Relaxed structures: C2/c PrNbO4(110) on C2/c BiVO4(11-1)

1 cell of PrNbO4(110) on 1 of BiVO4(11-1), with [001] along [101]; the film is strained by +1.0% and −2.2% in the plane and +0.9% along its normal. The learned potential PET-MAD placed the film on the substrate, for up to three pairs of terminations. DFT then relaxed up to 6 Å on each side of the interface, with the rest of the substrate held and the rest of the film rigid, and the same atoms of each slab alone.

The interface (8 Bi, 8 Nb, 64 O, 8 Pr and 8 V atoms), relaxed in r2SCAN+rVV10:
96
Lattice="5.1177 0 0 2.558 6.3216 0 0 0 51.2" pbc="T T F"
O 5.968 4.453 6.806
Bi 5.084 0.012 7.026
O 4.489 2.168 7.209
O 1.833 1.114 7.663
V 5.01 3.641 7.875
O 3.582 4.681 8.161
O 6.555 6.241 8.876
V 2.586 0.969 9.163
O 5.822 3.413 9.419
O 3.255 2.368 9.933
O 1.401 0.374 10.195
Bi 2.519 4.568 10.265
Bi 5.099 2.014 11.498
O 6.366 6.221 11.635
O 4.398 4.277 11.849
O 1.839 3.327 12.269
V 5.121 5.631 12.647
O 1.292 0.441 12.926
O 3.833 1.874 13.528
V 2.562 3.005 13.807
O 5.844 5.309 14.185
O 3.285 4.359 14.605
O 1.291 2.45 14.832
Bi 5.121 0.347 14.982
Bi 5.12 4.034 16.146
O 3.832 1.93 16.297
O 1.838 0.021 16.523
O 6.955 5.393 16.943
V 2.561 1.375 17.321
O 1.29 2.506 17.6
O 3.831 3.94 18.202
V 2.56 5.071 18.482
O 3.284 1.054 18.86
O 0.709 0.092 19.297
O 6.411 4.502 19.493
Bi 5.129 2.428 19.656
Bi 5.131 6.101 20.82
O 3.873 3.996 20.985
O 1.835 2.106 21.2
O 4.394 1.14 21.689
V 2.567 3.46 21.978
O 6.439 4.606 22.216
O 3.908 6.036 22.872
V 5.136 0.764 23.192
O 3.192 3.164 23.551
O 5.745 2.106 24.058
O 3.917 0.126 24.232
Bi 5.137 4.502 24.335
Pr 2.653 1.812 25.51
O 3.959 6.024 25.641
O 6.694 4.096 26.088
O 4.159 3.461 26.428
Nb 2.746 5.397 26.913
O 4.14 0.502 27.09
O 1.5 1.868 27.647
Nb 5.412 3.257 27.87
O 3.88 5.288 28.439
O 6.488 4.59 28.72
Pr 2.947 0.562 29.225
O 4.265 2.608 29.168
Pr 3.025 4.202 30.521
O 1.713 2.157 30.584
O 4.588 0.167 31.005
O 4.601 5.85 31.339
Nb 5.689 1.453 31.855
O 4.451 2.814 32.083
O 1.846 4.297 32.642
Nb 5.737 5.665 32.874
O 1.702 1.268 33.392
O 4.277 0.628 33.732
O 4.579 4.983 34.143
Pr 3.266 2.929 34.202
Pr 0.777 0.243 35.504
O 2.022 4.51 35.56
O 4.881 2.546 35.982
O 2.336 1.907 36.317
Nb 5.982 3.832 36.833
O 4.744 5.193 37.061
O 4.699 0.355 37.62
Nb 3.472 1.723 37.852
O 1.996 3.647 38.369
O 4.57 3.008 38.71
O 2.314 1.04 39.121
Pr 3.559 5.308 39.18
Pr 1.08 2.647 40.506
O 4.89 0.563 40.583
O 5.252 4.905 40.946
O 2.683 4.245 41.452
Nb 6.323 6.175 41.876
O 2.55 1.305 42.062
O 5.148 2.745 42.731
Nb 3.813 4.083 42.999
O 7.485 6.096 43.356
O 4.902 5.475 43.65
Pr 1.408 1.323 44.003
O 2.883 3.219 44.313

The strained slab of C2/c PrNbO4(110) alone (8 Nb, 32 O and 8 Pr atoms), relaxed in r2SCAN+rVV10:
48
Lattice="5.1177 0 0 2.558 6.3216 0 0 0 32" pbc="T T F"
O 3.739 6.308 6.579
Pr 2.637 1.879 6.957
O 1.712 4.052 7.271
O 4.254 3.493 7.539
Nb 2.82 5.446 7.906
O 4.047 0.471 8.171
O 1.474 1.89 8.874
Nb 5.405 3.376 9.024
O 3.936 5.309 9.467
O 6.479 4.642 9.952
O 4.25 2.643 10.28
Pr 2.982 0.571 10.401
O 1.745 2.184 11.749
Pr 3.046 4.232 11.659
O 4.616 0.192 12.159
O 4.629 5.875 12.493
Nb 0.599 1.478 13.009
O 4.479 2.839 13.238
O 1.874 4.322 13.797
Nb 5.765 5.69 14.028
O 1.731 1.293 14.546
O 4.305 0.653 14.886
O 4.607 5.008 15.297
Pr 3.294 2.954 15.357
Pr 0.806 0.268 16.658
O 2.05 4.535 16.715
O 4.909 2.571 17.137
O 2.365 1.932 17.471
Nb 6.01 3.857 17.987
O 4.772 5.218 18.215
O 4.727 0.38 18.774
Nb 3.5 1.748 19.006
O 2.024 3.672 19.523
O 4.598 3.032 19.864
O 2.343 1.065 20.275
Pr 3.587 5.333 20.334
O 4.918 0.588 21.737
Pr 1.108 2.672 21.66
O 5.28 4.929 22.101
O 2.711 4.27 22.607
Nb 6.351 6.2 23.03
O 2.578 1.33 23.217
O 5.176 2.77 23.885
Nb 3.841 4.108 24.153
O 7.513 6.121 24.511
O 4.93 5.5 24.805
Pr 1.436 1.348 25.157
O 2.911 3.243 25.467
